Relaxed surfaces of MgGeSb2 (I-42d)

Miller indices refer to the conventional cell with roughly a = 6.2 Å, c = 11.8 Å. A slab's termination, or an adsorbate's site, needn't be the most stable one. Unless it was free, the lattice is the bulk crystal's, which may come from another functional.

A (100) slab (8 Ge, 8 Mg and 16 Sb atoms), relaxed in r2SCAN+rVV10 with the first 16 atoms held:
32
Lattice="6.4096 0 0 0 12.0894 0 0 0 28.6024" pbc="T T F"
Sb 4.807 1.511 11.828
Sb 1.463 4.534 11.967
Sb 1.742 10.578 11.967
Sb 4.807 7.556 12.106
Mg 0 0 13.57
Mg 3.205 3.022 13.57
Ge 0 6.045 13.57
Ge 3.205 9.067 13.57
Sb 1.602 7.556 15.033
Sb 4.946 4.534 15.172
Sb 4.668 10.578 15.172
Sb 1.602 1.511 15.311
Ge 3.205 0 16.774
Ge 0 3.022 16.774
Mg 3.205 6.045 16.774
Mg 0 9.067 16.774
Mg 5.587 1.042 8.251
Sb 4.131 3.607 8.416
Sb 4.407 10.661 8.447
Sb 1.851 1.826 8.922
Ge 6.252 3.129 10.331
Ge 3.25 12.072 10.354
Mg 5.999 9.603 10.485
Mg 3.663 5.451 10.577
Sb 4.996 1.354 18.288
Sb 1.357 4.631 18.402
Sb 4.894 7.578 18.533
Sb 1.578 10.729 18.487
Ge 2.578 8.418 19.257
Mg 3.819 3.708 19.436
Ge 5.826 5.567 20.012
Sb 1.775 6.571 20.943

A (110) slab (6 Ge, 6 Mg and 12 Sb atoms), relaxed in r2SCAN+rVV10:
24
Lattice="7.5551 0 0 -2.1174 7.2523 0 0 0 25.8474" pbc="T T F"
Sb -1.018 6.304 6.725
Sb 3.914 2.994 7.24
Mg 3.481 0.18 7.754
Ge 6.3 4.02 7.771
Mg -1.991 7.028 9.303
Sb 0.256 2.636 9.369
Ge 2.748 3.541 9.551
Sb 2.906 6.185 9.73
Sb 3.934 2.583 11.726
Mg -0.993 3.551 11.759
Sb -0.757 6.372 11.775
Ge 1.753 7.19 11.89
Ge -2.024 7.19 13.957
Sb 0.156 2.583 14.122
Mg 2.784 3.551 14.088
Sb 3.02 6.372 14.073
Sb -0.871 6.185 16.118
Ge -1.029 3.541 16.296
Sb 4.034 2.636 16.478
Mg 1.787 7.028 16.544
Mg 7.258 0.18 18.094
Ge 2.522 4.02 18.076
Sb 0.136 2.994 18.608
Sb 2.76 6.304 19.122

A (001) slab (12 Ge, 12 Mg and 24 Sb atoms), relaxed in r2SCAN+rVV10 with the first 24 atoms held:
48
Lattice="6.4096 0 0 0 12.8192 0 0 0 30.9429" pbc="T T F"
Sb 4.807 1.463 11.694
Sb 1.602 4.946 11.694
Sb 4.807 7.873 11.694
Sb 1.602 11.356 11.694
Ge 0 0 13.205
Mg 3.205 3.205 13.205
Ge 0 6.41 13.205
Mg 3.205 9.614 13.205
Sb 1.463 1.602 14.716
Sb 4.946 4.807 14.716
Sb 1.463 8.012 14.716
Sb 4.946 11.217 14.716
Mg 3.205 0 16.227
Ge 0 3.205 16.227
Mg 3.205 6.41 16.227
Ge 0 9.614 16.227
Sb 4.807 1.742 17.738
Sb 1.602 4.668 17.738
Sb 4.807 8.151 17.738
Sb 1.602 11.078 17.738
Mg 0 0 19.249
Ge 3.205 3.205 19.249
Mg 0 6.41 19.249
Ge 3.205 9.614 19.249
Ge 4.533 2.299 7.949
Mg 6.407 0.003 7.952
Ge 1.878 10.517 7.964
Sb 4.6 4.914 8.186
Sb 1.811 7.901 8.193
Sb 2.054 1.782 8.675
Sb 4.358 11.035 8.679
Mg 6.408 6.407 9.709
Ge 3.207 6.406 10.035
Mg 6.369 3.187 10.051
Mg 0.04 9.627 10.056
Ge 3.205 0 10.255
Sb 1.761 1.633 20.761
Sb 4.651 4.774 20.761
Sb 1.759 8.044 20.761
Sb 4.649 11.186 20.761
Ge 3.205 0 22.287
Ge 3.205 6.409 22.284
Mg 6.407 3.2 22.352
Mg 0.003 9.619 22.352
Sb 5.344 0.922 23.704
Sb 1.063 5.484 23.694
Sb 5.347 7.334 23.694
Sb 1.066 11.896 23.704

A (102) slab (10 Ge, 10 Mg and 20 Sb atoms), relaxed in r2SCAN+rVV10:
40
Lattice="6.4096 0 0 0 17.6206 0 0 0 23.3061" pbc="T T F"
Sb 4.771 2.412 6.792
Sb 4.377 15.338 6.922
Sb 5.064 6.563 7.033
Sb 4.732 10.734 7.256
Mg 5.923 17.547 7.622
Mg 6.04 13.244 7.668
Ge 6.047 4.294 7.87
Ge 6.185 8.691 8.018
Mg 3.459 2.065 9.315
Ge 3.377 15.283 9.33
Sb 1.768 17.401 9.346
Mg 3.395 6.344 9.369
Sb 1.86 8.715 9.482
Ge 3.277 10.962 9.471
Sb 1.792 13.14 9.466
Sb 1.6 4.212 9.586
Sb 4.891 15.37 11.54
Ge 0.182 17.417 11.481
Mg 0.024 8.478 11.649
Sb 5.052 1.945 11.653
Sb 4.766 10.755 11.653
Mg 0.024 13.032 11.657
Ge 0.182 4.093 11.825
Sb 4.891 6.14 11.766
Sb 1.6 17.298 13.721
Sb 1.792 8.37 13.84
Ge 3.277 10.548 13.835
Sb 1.86 12.795 13.824
Mg 3.395 15.166 13.937
Mg 3.459 1.824 13.991
Sb 1.768 4.109 13.96
Ge 3.377 6.227 13.976
Ge 6.185 12.819 15.288
Ge 6.047 17.216 15.436
Mg 6.04 8.266 15.638
Mg 5.923 3.963 15.684
Sb 4.732 10.776 16.05
Sb 5.064 14.947 16.273
Sb 4.377 6.172 16.384
Sb 4.771 1.477 16.514

A (114) slab (10 Ge, 10 Mg and 20 Sb atoms), relaxed in r2SCAN+rVV10 with the first 16 atoms held:
40
Lattice="9.0645 0 0 4.5323 10.8951 0 0 0 25.7446" pbc="T T F"
Sb 2.168 2.597 10.932
Sb 6.897 2.433 11.041
Mg 6.798 10.687 10.986
Ge 11.331 10.687 10.986
Mg 4.532 3.354 12.244
Ge 9.065 3.354 12.244
Sb 4.631 6.159 12.189
Sb 8.966 5.996 12.298
Sb 11.232 9.721 13.446
Ge 6.798 6.916 13.501
Mg 11.331 6.916 13.501
Sb 6.897 9.558 13.556
Sb 9.163 2.389 14.704
Sb 4.434 2.225 14.813
Mg 4.532 10.478 14.758
Ge 9.065 10.478 14.758
Sb 3.817 2.884 6.988
Sb 8.675 4.106 7.348
Ge 5.318 1.006 7.904
Sb 6.959 6.495 7.941
Sb 11.689 6.416 8.297
Mg 7.984 1.414 8.366
Mg 5.99 3.857 8.579
Ge 1.948 3.884 8.654
Mg 9.242 7.09 9.615
Sb 9.158 10.053 9.623
Ge 4.779 7.042 9.681
Sb 4.474 9.841 9.67
Ge 2.224 3.153 16.027
Mg 6.821 3.169 16.044
Sb 2.604 5.777 16.029
Sb 6.749 5.982 16.004
Mg 9.266 6.878 16.789
Sb 4.77 9.038 17.265
Sb 9.414 9.654 17.297
Ge 4.664 6.37 17.677
Ge 11.868 10.583 17.802
Mg 6.882 10.782 17.961
Sb 7.773 2.104 18.545
Sb 1.545 2.468 18.543

A (213) slab (10 Ge, 10 Mg and 20 Sb atoms), relaxed in r2SCAN+rVV10 with the first 15 atoms held:
40
Lattice="7.5551 0 0 2.7189 14.072 0 0 0 25.7578" pbc="T T F"
Sb 3.568 10.132 10.765
Ge 4.836 7.824 11.006
Sb 7.464 12.362 11.197
Ge 8.614 10.014 11.59
Sb 0.967 0.67 11.832
Mg 4.836 12.203 12.174
Sb 4.627 2.819 12.568
Mg 5.895 0.321 12.758
Sb 8.404 4.818 13.101
Ge 2.117 2.51 13.342
Sb 4.745 7.048 13.533
Ge 5.895 4.7 13.926
Sb 8.522 9.428 14.167
Mg 2.117 6.89 14.51
Sb 4.627 11.577 14.903
Sb 6.291 12.192 6.84
Sb 7.155 0.251 7.812
Mg 3.941 12.078 8.448
Sb 3.568 1.891 8.636
Ge 7.473 13.615 8.743
Sb 4.305 6.489 8.814
Mg 6.768 10.469 8.816
Ge 1.07 1.759 9.502
Mg 1.735 6.257 9.604
Mg 4.771 4.05 10.045
Sb 7.346 8.196 10.213
Sb 7.665 4.155 10.264
Mg 5.864 9.069 15.185
Sb 8.167 13.63 15.424
Ge 9.588 11.402 15.593
Sb 2.11 1.557 15.867
Mg 6.963 1.719 16.313
Mg 3.271 3.886 16.626
Sb 5.982 4.404 16.589
Ge 5.807 13.232 16.703
Ge 3.287 8.6 16.76
Sb 2.191 6.271 17.38
Ge 7.209 6.58 17.477
Sb 6.519 8.986 18.02
Sb 9.161 10.233 18.006

A (213) slab (10 Ge, 10 Mg and 20 Sb atoms), relaxed in r2SCAN+rVV10 with the first 15 atoms held:
40
Lattice="7.5551 0 0 2.7189 14.072 0 0 0 25.7578" pbc="T T F"
Sb 3.568 10.132 10.765
Ge 4.836 7.824 11.006
Sb 7.464 12.362 11.197
Ge 8.614 10.014 11.59
Sb 0.967 0.67 11.832
Mg 4.836 12.203 12.174
Sb 4.627 2.819 12.568
Mg 5.895 0.321 12.758
Sb 8.404 4.818 13.101
Ge 2.117 2.51 13.342
Sb 4.745 7.048 13.533
Ge 5.895 4.7 13.926
Sb 8.522 9.428 14.167
Mg 2.117 6.89 14.51
Sb 4.627 11.577 14.903
Sb 6.244 12.244 6.856
Sb 7.122 0.285 7.803
Mg 3.885 12.106 8.456
Sb 3.528 1.909 8.589
Sb 4.292 6.49 8.816
Ge 7.454 13.641 8.764
Mg 6.659 10.524 8.867
Ge 1.048 1.768 9.504
Mg 1.717 6.27 9.605
Mg 4.749 4.041 10.04
Sb 7.334 8.226 10.176
Sb 7.648 4.168 10.268
Mg 5.868 9.078 15.183
Sb 8.176 13.62 15.422
Ge 9.595 11.39 15.598
Sb 2.111 1.549 15.862
Mg 6.966 1.706 16.313
Mg 3.27 3.875 16.627
Sb 5.983 4.39 16.582
Ge 5.812 13.231 16.693
Ge 3.358 8.567 16.806
Sb 2.199 6.258 17.381
Ge 7.221 6.588 17.41
Sb 6.519 8.966 18.037
Sb 9.196 10.201 17.996

A (103) slab (12 Ge, 12 Mg and 24 Sb atoms), relaxed in r2SCAN+rVV10 with the first 18 atoms held:
48
Lattice="6.4096 0 0 0 22.7134 0 0 0 24.5547" pbc="T T F"
Sb 1.742 1.561 10.572
Sb 4.946 12.917 10.572
Ge 3.205 3.722 10.998
Ge 0 15.078 10.998
Sb 1.602 5.765 11.499
Sb 4.807 17.121 11.499
Mg 3.205 8.043 11.851
Mg 0 19.4 11.851
Sb 1.463 10.204 12.277
Sb 4.668 21.561 12.277
Mg 0 1.008 12.704
Mg 3.205 12.365 12.704
Sb 4.807 3.287 13.056
Sb 1.602 14.644 13.056
Ge 0 5.33 13.557
Ge 3.205 16.687 13.557
Sb 4.946 7.491 13.983
Sb 1.742 18.848 13.983
Sb 2.457 6.287 7.446
Sb 1.572 10.803 7.918
Sb 4.742 22.399 8.039
Ge 3.025 8.641 8.438
Sb 1.01 15.472 8.586
Sb 4.338 4.495 8.707
Mg 5.943 2.026 8.862
Mg 2.729 13.27 8.868
Ge 5.625 20.049 8.865
Mg 0.131 6.186 9.183
Sb 1.697 19.947 9.544
Mg 2.816 17.325 9.557
Sb 5.157 8.566 9.826
Ge 0.076 10.819 10.125
Ge 3.167 22.092 10.111
Ge 6.372 9.673 14.444
Ge 3.281 20.946 14.429
Sb 1.952 0.486 14.729
Sb 4.902 11.818 15.011
Mg 6.021 14.44 14.998
Mg 3.336 2.866 15.372
Mg 2.738 7.026 15.693
Ge 2.42 11.716 15.69
Mg 5.934 18.495 15.687
Sb 1.133 4.557 15.848
Sb 4.215 16.293 15.969
Ge 6.23 0.411 16.116
Sb 1.537 9.367 16.516
Sb 4.777 20.963 16.637
Sb 5.661 2.765 17.108

A (111) slab (10 Ge, 10 Mg and 20 Sb atoms), relaxed in r2SCAN+rVV10 with the first 16 atoms held:
40
Lattice="9.0645 0 0 -4.5323 12.911 0 0 0 24.4912" pbc="T T F"
Sb 2.168 4.28 10.343
Sb 6.897 4.21 10.527
Ge 0 5.66 10.965
Mg 4.532 5.66 10.965
Sb 4.631 0.654 11.404
Sb -0.098 0.585 11.588
Mg 2.266 2.035 12.026
Ge 6.798 2.035 12.026
Sb -2.365 9.94 12.465
Sb 2.365 9.871 12.649
Mg 0 11.32 13.087
Ge 4.532 11.32 13.087
Sb 0.098 6.314 13.526
Sb 4.434 6.245 13.71
Mg -2.266 7.695 14.148
Ge 2.266 7.695 14.148
Sb 0.401 2.3 6.623
Sb 4.575 1.839 7.192
Mg -3.463 12.872 8.048
Ge 2.319 2.905 8.128
Mg 7.109 2.862 8.08
Sb -1.315 11.044 8.135
Sb 5.002 7.722 8.988
Ge 0.547 12.811 8.965
Sb 0.03 7.725 9.315
Sb 3.173 11.979 9.279
Ge -2.099 9.213 9.937
Mg 2.665 9.078 9.961
Sb 6.568 2.719 14.635
Sb 2.211 2.327 14.846
Mg -0.011 3.983 14.961
Ge 4.279 3.99 15.058
Mg 6.706 0.149 15.716
Sb 4.682 11.916 15.671
Sb -0.237 11.772 15.909
Ge -0.221 9.292 16.639
Mg 4.537 9.275 16.602
Ge 2.209 0.373 16.745
Sb 2.019 7.894 16.772
Sb -2.189 7.752 17.036

A (211) slab (8 Ge, 8 Mg and 16 Sb atoms), relaxed in r2SCAN+rVV10 with the first 13 atoms held:
32
Lattice="7.5551 0 0 -0.6015 11.7849 0 0 0 25.0068" pbc="T T F"
Sb 4.444 10.768 10.358
Mg 5.895 5.823 10.646
Sb 3.267 6.695 11.116
Mg 4.836 1.604 11.344
Sb 2.209 2.552 11.632
Ge 3.176 9.17 12.041
Sb 0.667 9.972 12.269
Ge 2.117 4.952 12.738
Sb 7.163 5.678 13.147
Mg 1.059 0.733 13.436
Sb 5.986 1.604 13.905
Mg 6.954 8.299 14.133
Sb 4.326 9.246 14.421
Sb 2.422 4.033 7.424
Ge 5.029 4.449 7.438
Sb 0.8 0.069 8.157
Sb 6.89 7.786 8.547
Mg 2.176 10.021 8.797
Mg 1.601 6.271 8.877
Ge 1.126 2.538 9.213
Sb 6.1 3.205 9.468
Ge 6.937 10.009 9.927
Ge 5.906 3.986 14.957
Sb 3.357 4.979 15.118
Ge 4.322 11.672 15.502
Mg 2.528 7.656 15.809
Sb 2.478 0.689 15.951
Mg 1.616 3.263 16.485
Ge 0.204 10.795 16.886
Sb 0.062 8.274 16.984
Sb 6.574 3.319 17.507
Sb 6.274 0.42 17.764

A (112) slab (18 Ge, 18 Mg and 36 Sb atoms), relaxed in r2SCAN+rVV10 with the first 24 atoms held:
72
Lattice="9.0645 0 0 0 22.6654 0 0 0 22.5576" pbc="T T F"
Sb 8.966 2.81 10.786
Sb 2.365 6.588 10.786
Sb 8.966 10.365 10.786
Sb 2.365 14.143 10.786
Sb 8.966 17.92 10.786
Sb 2.365 21.698 10.786
Sb 4.631 2.928 10.944
Sb 6.7 6.706 10.944
Sb 4.631 10.483 10.944
Sb 6.7 14.261 10.944
Sb 4.631 18.039 10.944
Sb 6.7 21.816 10.944
Mg 2.266 1.66 11.771
Ge 6.798 1.66 11.771
Mg 0 5.438 11.771
Ge 4.532 5.438 11.771
Mg 2.266 9.215 11.771
Ge 6.798 9.215 11.771
Mg 0 12.993 11.771
Ge 4.532 12.993 11.771
Mg 2.266 16.77 11.771
Ge 6.798 16.77 11.771
Mg 0 20.548 11.771
Ge 4.532 20.548 11.771
Sb 1.504 0.016 6.706
Sb 1.504 7.571 6.706
Sb 1.504 15.126 6.706
Sb 3.246 3.918 6.977
Sb 3.246 11.473 6.977
Sb 3.246 19.029 6.977
Ge 1.32 2.399 7.727
Ge 1.32 9.955 7.727
Ge 1.32 17.51 7.727
Mg 8.376 6.296 7.962
Mg 8.376 13.851 7.962
Mg 8.376 21.406 7.962
Sb 8.074 3.52 8.174
Sb 5.706 7.236 8.226
Sb 8.074 11.075 8.174
Sb 5.706 14.791 8.226
Sb 8.074 18.63 8.174
Sb 5.706 22.347 8.226
Mg 5.349 2.497 8.284
Ge 3.192 6.252 8.296
Mg 5.349 10.052 8.284
Ge 3.192 13.807 8.296
Mg 5.349 17.607 8.284
Ge 3.192 21.362 8.296
Sb 6.934 1.731 14.423
Sb 4.348 5.552 14.42
Sb 6.934 9.287 14.423
Sb 4.348 13.108 14.42
Sb 6.934 16.842 14.423
Sb 4.348 20.663 14.42
Sb 1.906 2.099 14.471
Sb 0.166 5.96 14.479
Sb 1.906 9.654 14.471
Sb 0.166 13.515 14.479
Sb 1.906 17.209 14.471
Sb 0.166 21.07 14.479
Mg 4.32 0.764 14.707
Mg 4.32 8.319 14.707
Mg 4.32 15.875 14.707
Mg 6.907 4.49 14.762
Mg 6.907 12.045 14.762
Mg 6.907 19.601 14.762
Ge 2.161 4.524 15.597
Ge 2.161 12.079 15.597
Ge 2.161 19.634 15.597
Ge 9.037 0.746 15.793
Ge 9.037 8.301 15.793
Ge 9.037 15.857 15.793
